Relaxed structures: P6/mmm NbAu2(11-20) on Fm-3m MgS(100)

3 cells of NbAu2(11-20) on 5 of MgS(100), with [0001] along [01-3]; the film is strained by +1.7% and −0.1% in the plane and −0.6% along its normal. The learned potential PET-MAD placed the film on the substrate, for up to three pairs of terminations. DFT then relaxed up to 6 Å on each side of the interface, with the rest of the substrate held and the rest of the film rigid, and the same atoms of each slab alone.

The interface (30 Au, 35 Mg, 15 Nb and 35 S atoms), relaxed in r2SCAN+rVV10:
115
Lattice="3.6629 7.3259 0 -7.3259 3.6629 0 0 0 40.96" pbc="T T F"
S -1.833 1.828 6.677
S -5.496 5.491 6.677
S -1.833 5.491 6.677
S 1.83 5.491 6.677
S -1.833 9.153 6.677
Mg -3.666 3.662 6.86
Mg -0.003 3.662 6.86
Mg -3.666 7.325 6.86
Mg -0.003 7.325 6.86
Mg 3.66 7.325 6.86
Mg -1.832 1.831 9.288
Mg -5.495 5.494 9.288
Mg -1.832 5.494 9.288
Mg 1.831 5.494 9.288
Mg -1.832 9.156 9.288
S -3.664 3.66 9.368
S -0.001 3.66 9.368
S -3.664 7.323 9.368
S -0.001 7.323 9.368
S -3.664 10.986 9.368
Mg 0 0 11.932
S -1.832 1.831 11.932
Mg -3.663 3.663 11.932
Mg 0 3.663 11.932
S -5.494 5.494 11.932
S -1.832 5.494 11.932
S 1.831 5.494 11.932
Mg -3.663 7.326 11.932
Mg 0 7.326 11.932
S -1.832 9.157 11.932
S 0 0 14.522
Mg -1.832 1.831 14.522
S -3.663 3.663 14.522
S 0 3.663 14.522
Mg -5.494 5.494 14.522
Mg -1.832 5.494 14.522
Mg 1.831 5.494 14.522
S -3.663 7.326 14.522
S 0 7.326 14.522
Mg -1.832 9.157 14.522
Mg 0 0 17.112
S -1.832 1.831 17.112
Mg -3.663 3.663 17.112
Mg 0 3.663 17.112
S -5.494 5.494 17.112
S -1.832 5.494 17.112
S 1.831 5.494 17.112
Mg -3.663 7.326 17.112
Mg 0 7.326 17.112
S -1.832 9.157 17.112
Mg -1.854 5.503 19.613
S -0.036 0.045 19.69
Mg -1.839 1.828 19.657
Mg -5.504 5.492 19.679
Mg 1.851 5.498 19.689
S -3.653 7.28 19.692
Mg -1.876 9.152 19.69
S -3.603 3.64 19.788
S -0.09 3.695 19.81
S -0.017 7.325 19.755
S -5.489 5.475 22.107
S 1.825 5.603 22.152
S -1.911 9.052 22.153
Mg -0.029 7.359 22.401
Mg -7.248 3.625 22.478
Mg -3.858 3.584 22.459
Mg 0.178 3.667 22.472
Mg -3.842 7.412 22.521
S -1.904 1.916 22.864
S -1.788 5.466 23.1
Au 1.197 3.705 25.023
Au 2.541 6.097 24.977
Au -2.28 8.525 25.011
Au 0.211 1.155 25.08
Au -4.642 3.59 25.065
Nb -1.724 3.624 25.08
Au -3.656 6.149 25.063
Nb -0.477 6.077 25.212
Nb 0.777 8.523 25.185
Nb -2.985 10.341 27.248
Au -2.34 5.466 27.337
Au -1.077 1.812 27.369
Au -3.493 3.005 27.42
Au 0.086 4.263 27.413
Nb -5.332 5.48 27.379
Au 1.352 6.698 27.372
Nb -4.141 7.909 27.352
Au -1.093 7.898 27.371
Au 0.141 1.193 29.664
Au -4.762 3.643 29.664
Nb -1.702 3.634 29.666
Au 1.362 3.635 29.664
Au -3.541 6.085 29.664
Nb -0.481 6.076 29.666
Au 2.583 6.077 29.664
Au -2.32 8.527 29.664
Nb 0.74 8.518 29.666
Au -1.088 1.805 31.939
Au -3.535 3.029 31.941
Au 0.133 4.247 31.939
Au -2.314 5.471 31.941
Au 1.354 6.689 31.939
Au -1.093 7.913 31.941
Nb -5.369 5.467 32.058
Nb -4.148 7.909 32.058
Nb -2.927 10.351 32.058
Nb -1.701 3.637 34.078
Nb -0.48 6.079 34.078
Nb 0.741 8.521 34.078
Au 0.053 1.245 34.383
Au -4.67 3.603 34.383
Au 1.274 3.687 34.383
Au -3.449 6.045 34.383
Au 2.495 6.129 34.383
Au -2.228 8.487 34.383

The strained slab of P6/mmm NbAu2(11-20) alone (30 Au and 15 Nb atoms), relaxed in r2SCAN+rVV10:
45
Lattice="3.6629 7.3259 0 -7.3259 3.6629 0 0 0 23.04" pbc="T T F"
Au -0.023 1.232 6.826
Au -4.775 3.608 6.826
Au 1.196 3.675 6.825
Au -3.555 6.051 6.827
Au 2.418 6.117 6.826
Au -2.333 8.492 6.826
Nb -1.79 3.639 7.133
Nb -0.567 6.084 7.134
Nb 0.654 8.525 7.133
Nb -5.452 5.473 9.114
Nb -4.23 7.915 9.116
Nb -3.012 10.355 9.117
Au -1.174 1.806 9.247
Au -3.626 3.032 9.246
Au 0.047 4.248 9.246
Au -2.405 5.474 9.246
Au 1.268 6.69 9.247
Au -1.184 7.916 9.246
Au 0.053 1.195 11.522
Au -4.849 3.646 11.523
Nb -1.79 3.637 11.524
Au 1.274 3.637 11.522
Au -3.628 6.088 11.523
Nb -0.569 6.079 11.524
Au 2.495 6.079 11.522
Au -2.407 8.53 11.523
Nb 0.652 8.521 11.524
Au -1.175 1.807 13.798
Au -3.623 3.032 13.799
Au 0.046 4.249 13.798
Au -2.402 5.474 13.799
Au 1.267 6.691 13.798
Au -1.181 7.916 13.799
Nb -5.457 5.47 13.917
Nb -4.236 7.912 13.917
Nb -3.014 10.354 13.917
Nb -1.788 3.64 15.936
Nb -0.567 6.081 15.936
Nb 0.654 8.524 15.936
Au -0.035 1.247 16.241
Au -4.757 3.606 16.241
Au 1.186 3.689 16.241
Au -3.536 6.048 16.241
Au 2.407 6.131 16.241
Au -2.315 8.49 16.241
